Relaxed structures from a DFT study of these cases:
- a top Al atom (originally bonded to 5 F) carrying 2 hfac (the surface has 2 F fewer) on α-AlF3(11-20)
- the reaction Al* + 3 F* + 3 Hhfac(g) → Al vacancy + Al(hfac)3(g) + 3 HF(g) at a top Al atom (originally bonded to 5 F) on α-AlF3(11-20)
- the reaction Al(hfac)2* + F* + Hhfac(g) → Al(hfac)3* + HF(g) at a top Al atom (originally bonded to 5 F) on α-AlF3(11-20)
- the reaction Al(hfac)3* → Al vacancy + Al(hfac)3(g) at a top Al atom (originally bonded to 5 F) on α-AlF3(11-20)
- the reaction Al* + 3 F* → Al vacancy + AlF3(g) at a top Al atom (originally bonded to 5 F) on α-AlF3(11-20)
- the etch reaction AlF3(s) + 3 Hhfac(g) → Al(hfac)3(g) + 3 HF(g) of bulk AlF3 (R-3c)
- the vacancy left by removing a top Al atom (originally bonded to 5 F) and 3 F on α-AlF3(11-20)
- a top Al atom (originally bonded to 5 F) carrying 3 hfac (the surface has 3 F fewer) on α-AlF3(11-20)

They can include metastable forms and reference structures, such as a clean host or a free molecule. Learned potentials proposed many of the starting structures, and made any amorphous part.

A slab (Al32C15F111H3O6), relaxed in r2SCAN+rVV10 with the first 20 atoms held:
167
Lattice="11.8504 0 0 4.3882 11.694 0 0 0 30" pbc="T T F"
F 0.965 1.328 6.005
F 8.915 1.521 6.021
F 5.028 4.251 6.005
F 12.96 4.435 6.013
F 9.062 7.156 6.022
F 5.164 7.356 6.008
F 13.143 10.1 6.006
F 9.213 10.267 6
F 6.961 2.878 6.901
F 11.018 5.801 6.902
F 15.077 8.724 6.902
F 7.287 11.648 6.902
Al 1.901 1.391 7.354
Al 7.961 1.445 7.357
Al 5.964 4.315 7.354
Al 12.016 4.366 7.356
Al 10.017 7.234 7.358
Al 4.225 7.288 7.354
Al 8.283 10.21 7.353
Al 14.081 10.161 7.354
F 12.877 2.874 7.973
F 5.092 5.802 7.969
F 9.158 8.726 7.975
F 13.209 11.646 7.974
F 6.492 0.775 8.131
F 3.361 2.082 8.138
F 10.556 3.689 8.141
F 7.422 4.989 8.132
F 11.497 7.927 8.084
F 15.543 10.837 8.14
F 2.777 6.629 8.183
F 6.824 9.531 8.171
F 5.387 3.421 8.749
F 9.424 6.341 8.746
F 13.5 9.265 8.748
F 1.319 0.496 8.758
F 8.55 2.328 8.766
F 12.612 5.252 8.76
F 4.782 8.175 8.774
F 8.867 11.109 8.751
F 10.851 1.406 9.245
F 3.084 4.365 9.246
F 7.086 7.254 9.237
F 11.181 10.202 9.205
Al 12.06 8.703 9.624
Al 3.971 2.875 9.676
Al 9.978 2.909 9.674
Al 7.998 5.773 9.658
Al 14.02 5.832 9.694
Al 6.188 8.718 9.71
Al 16.141 11.622 9.673
Al 10.287 11.682 9.657
F 4.927 1.422 10.126
F 8.989 4.341 10.121
F 13.025 7.268 10.118
F 5.251 10.183 10.148
F 10.64 8.07 10.488
F 7.295 0.618 10.588
F 2.55 2.249 10.567
F 11.382 3.503 10.605
F 6.605 5.19 10.606
F 7.596 9.344 10.613
F 14.753 10.96 10.592
F 3.49 6.423 10.751
F 4.632 3.719 11.132
F 8.622 6.638 11.1
F 12.675 9.564 11.098
F 9.658 10.831 11.133
F 0.534 0.782 11.152
F 9.363 2.066 11.162
F 13.41 4.971 11.161
F 5.522 7.888 11.206
F 11.035 5.778 11.503
F 7.045 2.947 11.61
F 7.297 11.647 11.629
F 15.026 8.654 11.709
Al 7.938 1.463 12.049
Al 10.056 7.21 11.974
Al 14.071 10.137 12.044
Al 8.258 10.182 12.05
Al 1.956 1.425 12.055
Al 6.038 4.357 12.109
Al 12.013 4.391 12.079
Al 4.119 7.236 12.245
F 9.196 8.712 12.434
F 12.902 2.903 12.528
F 13.232 11.664 12.468
F 5.052 5.778 12.586
F 11.528 7.81 12.809
F 3.364 2.073 12.936
F 6.491 0.998 12.99
F 10.618 3.794 13.023
F 15.47 10.684 13.025
F 7.417 5.004 13.05
F 6.897 9.605 13.07
F 9.533 6.335 13.423
F 1.35 0.589 13.547
F 5.383 3.488 13.516
F 2.791 6.739 13.475
F 13.451 9.266 13.494
F 11.319 10.432 13.53
F 8.535 2.193 13.613
F 12.574 5.255 13.582
F 8.852 10.965 13.562
F 10.876 1.4 13.727
F 4.877 8.024 13.69
F 7.401 7.408 14.036
F 3.004 4.384 14.115
Al 11.843 8.85 14.18
Al 16.144 11.624 14.333
Al 10.258 11.69 14.308
Al 3.963 2.873 14.438
Al 9.986 2.859 14.363
Al 8.186 5.834 14.533
Al 6.274 8.738 14.49
F 4.879 1.381 14.799
Al 13.838 5.702 14.828
F 5.295 10.222 14.811
F 9.048 4.284 14.866
F 10.338 8.801 14.938
O 12.555 7.32 15.225
O 2.502 2.222 15.34
F 6.891 5.475 15.549
F 12.702 9.88 15.735
F 10.769 2.74 15.82
F 10.863 11.51 15.83
F 15.363 11.656 15.791
O 4.58 3.657 15.943
O 9.498 6.555 15.894
F 7.459 11.437 16.034
O 12.895 4.662 16.117
F 6.617 8.564 16.098
F 7.084 2.717 16.166
O 3.137 6.145 16.238
F 14.463 8.841 16.422
C 2.252 1.917 16.536
C 12.303 7.772 16.458
C 13.193 8.985 16.728
C 5.306 4.137 16.83
C 9.892 7.083 16.922
C 2.813 0.571 17.052
C 12.728 3.882 17.092
C 6.548 3.316 17.231
C 11.214 7.599 17.238
C 3.859 6.061 17.289
C 1.491 2.666 17.407
F 10.56 4.745 17.6
C 4.937 5.248 17.581
F 3.959 0.794 17.709
F 7.484 4.045 17.836
F 7.723 6.792 17.873
F 13.048 9.597 17.873
F 6.353 11.657 17.883
F 6.156 2.361 18.092
C 8.883 7.386 18.065
C 11.701 4.342 18.158
H 11.26 8.114 18.189
F 8.702 8.708 18.162
F 4.21 8.19 18.322
H 1.232 2.216 18.351
H 5.515 5.479 18.462
C 3.551 7.038 18.451
F 14.084 7.292 18.521
F 12.222 5.377 18.847
F 11.4 3.389 19.04
F 9.395 6.954 19.236
F 3.895 6.511 19.635

A slab (Al32C15F111H3O6), relaxed in r2SCAN+rVV10 with the first 20 atoms held:
167
Lattice="11.8504 0 0 4.3882 11.694 0 0 0 30" pbc="T T F"
F 0.965 1.328 6.005
F 8.915 1.521 6.021
F 5.028 4.251 6.005
F 12.96 4.435 6.013
F 9.062 7.156 6.022
F 5.164 7.356 6.008
F 13.143 10.1 6.006
F 9.213 10.267 6
F 6.961 2.878 6.901
F 11.018 5.801 6.902
F 15.077 8.724 6.902
F 7.287 11.648 6.902
Al 1.901 1.391 7.354
Al 7.961 1.445 7.357
Al 5.964 4.315 7.354
Al 12.016 4.366 7.356
Al 10.017 7.234 7.358
Al 4.225 7.288 7.354
Al 8.283 10.21 7.353
Al 14.081 10.161 7.354
F 12.879 2.873 7.969
F 5.104 5.804 7.971
F 9.165 8.729 7.972
F 13.208 11.645 7.976
F 6.492 0.752 8.118
F 3.365 2.059 8.134
F 2.759 6.595 8.124
F 11.483 7.903 8.14
F 6.828 9.526 8.147
F 15.554 10.864 8.109
F 10.56 3.717 8.157
F 7.425 4.976 8.155
F 5.367 3.42 8.744
F 4.801 8.19 8.744
F 1.356 0.5 8.764
F 8.578 2.333 8.757
F 12.592 5.25 8.77
F 9.431 6.353 8.773
F 13.49 9.276 8.761
F 8.861 11.103 8.754
F 10.913 1.463 9.221
F 3.024 4.31 9.222
F 7.121 7.253 9.241
F 11.162 10.16 9.247
Al 10.283 11.665 9.649
Al 16.164 11.653 9.645
Al 3.947 2.85 9.659
Al 10.008 2.932 9.686
Al 8.003 5.77 9.68
Al 14.022 5.811 9.685
Al 6.205 8.727 9.685
Al 12.072 8.678 9.662
F 4.942 1.415 10.118
F 8.994 4.343 10.141
F 13.048 7.258 10.123
F 5.253 10.199 10.123
F 7.321 0.586 10.536
F 3.596 6.419 10.531
F 14.699 11.082 10.488
F 2.58 2.217 10.623
F 6.618 5.171 10.633
F 10.698 8.04 10.631
F 7.638 9.346 10.57
F 11.369 3.543 10.68
F 9.361 2.054 11.132
F 4.56 3.716 11.106
F 5.57 7.876 11.134
F 9.649 10.828 11.145
F 0.542 0.792 11.152
F 13.393 4.991 11.194
F 8.639 6.598 11.179
F 12.69 9.544 11.151
F 15.1 8.782 11.429
F 6.949 2.896 11.567
F 7.29 11.635 11.614
F 11.008 5.762 11.739
Al 14.169 10.189 11.927
Al 7.928 1.454 11.981
Al 8.234 10.179 12.042
Al 1.959 1.387 12.106
Al 5.926 4.319 12.08
Al 10.034 7.202 12.093
Al 4.083 7.269 12.079
Al 12.062 4.382 12.213
F 5.042 5.797 12.523
F 9.171 8.713 12.505
F 13.231 11.648 12.455
F 1.102 2.879 12.566
F 15.59 10.756 12.838
F 6.498 0.89 12.897
F 2.668 6.838 12.899
F 6.837 9.571 12.946
F 3.361 1.919 13.097
F 10.644 3.709 13.105
F 7.334 4.808 13.111
F 11.508 7.731 13.052
F 11.1 10.213 13.379
F 8.486 2.223 13.506
F 5.242 3.469 13.494
F 4.767 8.197 13.49
F 13.634 9.389 13.511
F 1.336 0.533 13.588
F 9.401 6.501 13.645
F 8.804 10.991 13.585
F 12.577 5.127 13.804
F 10.965 1.432 13.884
F 6.994 7.143 13.876
Al 12.074 8.993 14.052
Al 10.292 11.65 14.242
Al 16.088 11.532 14.321
Al 9.873 2.799 14.411
F 2.803 4.048 14.424
Al 8 5.741 14.446
Al 6.234 8.71 14.382
Al 3.994 2.731 14.595
F 9.109 4.365 14.843
F 5.116 1.358 14.884
F 5.307 10.196 14.878
Al 13.459 4.9 15.465
F 7.437 8.971 15.506
F 14.954 11.186 15.477
F 11.261 11.31 15.534
O 2.745 1.826 15.641
O 2.861 6.294 15.619
F 11.804 8.649 15.611
O 12.321 3.436 15.789
F 9.804 2.156 15.931
F 7.296 5.732 15.942
F 5.124 7.579 15.889
O 4.709 3.632 15.977
F 7.168 2.834 16.077
O 12.195 5.971 16.302
C 2.183 1.224 16.582
C 2.864 7.138 16.568
F 8.352 11.333 16.567
C 12.097 2.695 16.801
C 4.224 7.764 16.915
C 0.926 1.521 17.113
C 5.193 3.569 17.134
C 12.407 6.898 17.129
F 10.064 7.253 17.179
F 4.153 9.058 17.17
C 2.994 0.138 17.326
C 6.584 2.928 17.272
O 2.374 4.402 17.289
F 10.294 4.15 17.45
C 13.649 7.489 17.374
F 6.602 10.837 17.746
F 6.438 1.686 17.763
H 0.571 0.933 17.948
C 11.094 3.187 17.881
C 11.165 7.353 17.918
F 4.746 7.145 17.974
F 7.375 3.611 18.097
H 13.747 8.265 18.117
C 3.187 4.389 18.247
C 4.529 3.99 18.267
F 11.291 8.609 18.349
F 3.563 0.71 18.405
F 10.379 2.195 18.404
F 11.838 3.7 18.886
F 11.017 6.562 18.993
H 5.052 3.987 19.212
F 13.445 5.575 19.599
C 2.651 4.773 19.651
F 2.31 3.656 20.314
F 3.597 5.397 20.371

A slab (Al32C15F111H3O6), relaxed in r2SCAN+rVV10 with the first 20 atoms held:
167
Lattice="11.8504 0 0 4.3882 11.694 0 0 0 30" pbc="T T F"
F 0.965 1.328 6.005
F 8.915 1.521 6.021
F 5.028 4.251 6.005
F 12.96 4.435 6.013
F 9.062 7.156 6.022
F 5.164 7.356 6.008
F 13.143 10.1 6.006
F 9.213 10.267 6
F 6.961 2.878 6.901
F 11.018 5.801 6.902
F 15.077 8.724 6.902
F 7.287 11.648 6.902
Al 1.901 1.391 7.354
Al 7.961 1.445 7.357
Al 5.964 4.315 7.354
Al 12.016 4.366 7.356
Al 10.017 7.234 7.358
Al 4.225 7.288 7.354
Al 8.283 10.21 7.353
Al 14.081 10.161 7.354
F 12.881 2.873 7.971
F 5.103 5.803 7.971
F 9.165 8.729 7.973
F 13.208 11.646 7.976
F 6.488 0.75 8.103
F 3.369 2.067 8.125
F 7.428 4.982 8.138
F 2.758 6.598 8.126
F 11.486 7.906 8.136
F 6.827 9.525 8.15
F 10.56 3.707 8.151
F 15.542 10.85 8.151
F 5.378 3.423 8.749
F 4.799 8.189 8.75
F 1.35 0.5 8.765
F 8.572 2.332 8.753
F 12.592 5.249 8.77
F 9.428 6.352 8.769
F 13.497 9.277 8.764
F 8.861 11.103 8.752
F 10.906 1.447 9.236
F 3.036 4.323 9.224
F 7.114 7.253 9.245
F 11.172 10.164 9.237
Al 10.288 11.667 9.634
Al 3.954 2.857 9.65
Al 10.001 2.924 9.679
Al 7.998 5.765 9.671
Al 14.018 5.814 9.69
Al 6.203 8.724 9.692
Al 12.079 8.684 9.662
Al 16.171 11.65 9.675
F 4.942 1.415 10.106
F 8.99 4.339 10.133
F 13.045 7.26 10.127
F 5.264 10.196 10.136
F 7.326 0.584 10.516
F 3.587 6.445 10.533
F 2.58 2.232 10.601
F 6.6 5.165 10.6
F 10.689 8.046 10.605
F 7.644 9.35 10.564
F 14.741 11.085 10.588
F 11.368 3.524 10.666
F 9.35 2.048 11.12
F 4.549 3.706 11.118
F 9.667 10.826 11.13
F 0.576 0.782 11.171
F 13.38 4.982 11.191
F 8.633 6.596 11.166
F 5.559 7.892 11.159
F 12.709 9.546 11.154
F 6.917 2.887 11.52
F 15.123 8.814 11.556
F 7.336 11.662 11.603
F 11.002 5.748 11.7
Al 7.91 1.465 11.962
Al 8.257 10.189 12.022
Al 14.144 10.201 12.014
Al 2.008 1.419 12.095
Al 5.928 4.312 12.065
Al 10.039 7.194 12.062
Al 4.075 7.251 12.103
Al 12.032 4.359 12.193
F 5.053 5.788 12.506
F 9.176 8.709 12.493
F 13.186 11.66 12.478
F 1.099 2.877 12.556
F 6.461 0.911 12.863
F 2.656 6.794 12.891
F 6.861 9.587 12.93
F 7.385 4.799 13.012
F 11.521 7.73 12.985
F 3.395 1.99 13.095
F 10.6 3.695 13.082
F 15.48 10.762 13.071
F 11.047 10.225 13.309
F 8.445 2.268 13.462
F 5.268 3.523 13.544
F 1.412 0.567 13.566
F 9.45 6.477 13.622
F 4.777 8.075 13.584
F 13.521 9.397 13.576
F 8.791 11.008 13.587
F 7.104 7.186 13.695
F 12.511 5.048 13.812
F 10.931 1.421 13.857
Al 11.943 8.99 14.057
Al 10.289 11.674 14.218
Al 6.263 8.674 14.318
Al 9.837 2.79 14.409
Al 7.998 5.742 14.359
Al 4.387 11.632 14.393
F 2.788 4.083 14.51
Al 4.016 2.779 14.641
F 5.367 10.163 14.789
F 5.162 1.386 14.904
F 9.085 4.381 14.857
Al 13.296 4.816 15.49
F 11.453 8.542 15.539
F 11.321 11.262 15.45
O 2.772 1.841 15.619
O 2.429 6.395 15.613
F 7.258 8.708 15.641
F 7.036 5.696 15.704
F 14.959 9.242 15.814
F 9.567 2.059 15.854
O 12.235 3.241 15.853
F 11.391 0.095 15.966
O 4.747 3.614 16.076
O 11.842 5.735 16.254
F 4.616 7.744 16.296
F 8.224 11.158 16.378
F 7.231 3.036 16.549
C 14.164 7.214 16.58
C 2.431 1.334 16.722
C 3.427 8.25 16.667
C 12.194 2.579 16.946
F 9.561 6.831 16.952
C 11.917 6.66 17.103
C 5.145 3.928 17.216
O 2.205 4.436 17.236
C 3.409 0.313 17.324
C 1.274 1.649 17.406
C 13.084 7.356 17.428
C 6.586 3.522 17.598
F 10.224 3.803 17.584
F 4.483 0.966 17.801
C 10.587 7.036 17.78
F 3.56 8.768 17.883
C 11.048 2.839 17.964
F 7.268 4.541 18.123
C 4.387 4.525 18.217
C 3.006 4.678 18.177
H 13.072 8.128 18.181
F 10.577 8.311 18.173
H 1.055 1.132 18.328
F 10.37 1.736 18.256
F 7.263 11.299 18.314
F 6.528 2.556 18.537
F 10.41 6.271 18.867
F 11.64 3.242 19.115
H 4.889 4.759 19.146
C 2.405 5.083 19.548
F 12.972 5.411 19.487
F 3.077 6.126 20.064
F 2.529 4.053 20.403

A slab (Al32C15F111H3O6), relaxed in r2SCAN+rVV10 with the first 20 atoms held:
167
Lattice="11.8504 0 0 4.3882 11.694 0 0 0 30" pbc="T T F"
F 0.965 1.328 6.005
F 8.915 1.521 6.021
F 5.028 4.251 6.005
F 12.96 4.435 6.013
F 9.062 7.156 6.022
F 5.164 7.356 6.008
F 13.143 10.1 6.006
F 9.213 10.267 6
F 6.961 2.878 6.901
F 11.018 5.801 6.902
F 15.077 8.724 6.902
F 7.287 11.648 6.902
Al 1.901 1.391 7.354
Al 7.961 1.445 7.357
Al 5.964 4.315 7.354
Al 12.016 4.366 7.356
Al 10.017 7.234 7.358
Al 4.225 7.288 7.354
Al 8.283 10.21 7.353
Al 14.081 10.161 7.354
F 12.882 2.876 7.973
F 5.091 5.801 7.97
F 9.157 8.726 7.973
F 13.209 11.647 7.974
F 6.489 0.766 8.113
F 3.37 2.08 8.104
F 7.427 4.994 8.133
F 11.489 7.916 8.117
F 6.82 9.527 8.143
F 10.565 3.695 8.173
F 2.767 6.625 8.166
F 15.532 10.835 8.17
F 5.382 3.421 8.746
F 13.5 9.264 8.75
F 1.317 0.499 8.756
F 8.551 2.328 8.766
F 12.593 5.254 8.763
F 9.437 6.343 8.76
F 4.799 8.177 8.763
F 8.865 11.105 8.751
F 3.061 4.358 9.214
F 7.118 7.262 9.244
F 11.181 10.188 9.204
F 10.858 1.416 9.272
Al 3.949 2.863 9.633
Al 10.293 11.676 9.639
Al 9.967 2.906 9.698
Al 8.014 5.782 9.673
Al 14.004 5.824 9.685
Al 6.211 8.729 9.69
Al 12.074 8.706 9.654
Al 16.148 11.627 9.694
F 4.926 1.421 10.1
F 8.974 4.338 10.138
F 13.03 7.263 10.13
F 5.271 10.186 10.144
F 2.54 2.261 10.542
F 7.305 0.591 10.564
F 6.581 5.176 10.555
F 10.67 8.069 10.551
F 7.643 9.362 10.558
F 11.337 3.511 10.677
F 3.505 6.442 10.675
F 14.779 11.005 10.663
F 4.555 3.712 11.103
F 12.712 9.572 11.112
F 9.7 10.833 11.129
F 0.565 0.783 11.156
F 9.325 2.062 11.172
F 13.384 4.965 11.16
F 8.664 6.62 11.15
F 5.552 7.884 11.17
F 2.974 0 11.546
F 6.947 2.876 11.536
F 11.015 5.768 11.662
F 15.092 8.73 11.685
Al 2 1.429 12.041
Al 7.892 1.434 12.038
Al 5.96 4.308 12.012
Al 8.279 10.218 12.006
Al 12.016 4.363 12.146
Al 10.089 7.259 12.062
Al 14.09 10.157 12.108
Al 4.126 7.25 12.162
F 12.917 2.871 12.537
F 5.044 5.767 12.521
F 9.177 8.745 12.466
F 13.188 11.655 12.5
F 7.401 4.886 12.894
F 11.545 7.847 12.905
F 6.826 9.676 12.896
F 6.46 0.941 12.998
F 3.391 2.073 12.957
F 10.663 3.747 13.185
F 2.726 6.741 13.231
F 15.423 10.765 13.181
F 1.424 0.542 13.5
F 5.4 3.499 13.498
F 13.481 9.246 13.519
F 8.47 2.204 13.572
F 12.648 5.181 13.626
F 9.499 6.441 13.569
F 7.166 7.273 13.585
F 4.828 8.023 13.633
F 8.806 11.004 13.554
F 11.273 10.385 13.664
F 10.86 1.395 13.957
F 3.064 4.405 14.015
Al 8 5.812 14.256
Al 6.319 8.733 14.276
Al 11.931 8.852 14.361
Al 4.448 11.669 14.436
Al 10.215 11.675 14.357
Al 9.842 2.84 14.467
Al 3.982 2.919 14.465
Al 13.981 5.79 14.715
F 8.881 4.345 14.774
F 5.264 10.092 14.806
F 4.929 1.451 14.851
F 10.405 8.565 15.042
O 12.62 7.175 15.269
O 2.543 2.255 15.391
F 7.001 5.793 15.584
F 7.312 8.723 15.59
F 11.158 5.033 15.712
O 3.48 6.59 15.665
O 12.729 9.762 15.829
O 4.578 3.874 15.925
F 10.716 11.43 15.912
F 11.926 0.41 16.03
F 7.323 11.419 16
F 10.054 2.545 16.071
O 13.617 4.855 16.361
C 11.944 7.15 16.411
F 9.711 6.419 16.518
C 2.379 1.947 16.606
F 6.947 2.88 16.569
C 10.975 5.98 16.63
C 4.125 6.654 16.755
C 5.195 4.436 16.851
F 15.105 8.864 16.86
C 2.833 0.542 17.046
C 12.465 9.422 16.995
C 11.928 8.156 17.328
F 5.35 8.602 17.317
C 1.848 4.188 17.426
C 4.909 5.701 17.375
C 4.143 8.044 17.434
C 6.329 3.612 17.494
F 4.056 0.663 17.595
C 1.985 2.814 17.605
F 13.258 11.554 17.652
F 11.09 5.437 17.843
F 2.03 0.001 17.957
F 7.227 4.37 18.12
C 12.683 10.458 18.109
H 5.469 6.016 18.243
H 11.421 8.014 18.273
F 5.784 2.778 18.398
H 1.932 2.434 18.615
F 13.598 6.259 18.629
F 3.859 7.955 18.738
F 11.504 10.765 18.664
C 1.863 4.941 18.786
F 13.459 9.922 19.069
F 3.027 4.704 19.418
F 12.741 4.515 19.596
